Relaxed structures from a DFT study of the gas-phase insertion ZrF4 + SiCl2 → Zr(SiCl2F)F3

They can include metastable forms and fragments. Learned potentials proposed many of the starting structures.

A free molecule (2 Cl, 4 F, 1 Si and 1 Zr atoms, singlet), relaxed in ωB97X-D3(BJ):
8
pbc="F F F"
Zr 1.207 -0.417 -0.046
F 2.174 0.496 1.303
F 1.905 -0.315 -1.803
F 1.359 -2.248 0.421
F -2.469 -0.084 -1.128
Si -1.424 0.084 0.063
Cl -2.51 0.649 1.686
Cl -0.241 1.834 -0.498

An intermediate (2 Cl, 4 F, 1 Si and 1 Zr atoms, singlet), relaxed in ωB97X-D3(BJ):
8
pbc="F F F"
Zr 0.637 -0.406 -0.319
F -0.891 -0.425 1.403
F 2.062 -0.596 0.909
F 0.209 -2.199 -0.74
F 1.453 0.261 -1.885
Cl 0.158 2.034 0.674
Si -1.809 1.001 1.054
Cl -1.819 0.328 -1.097
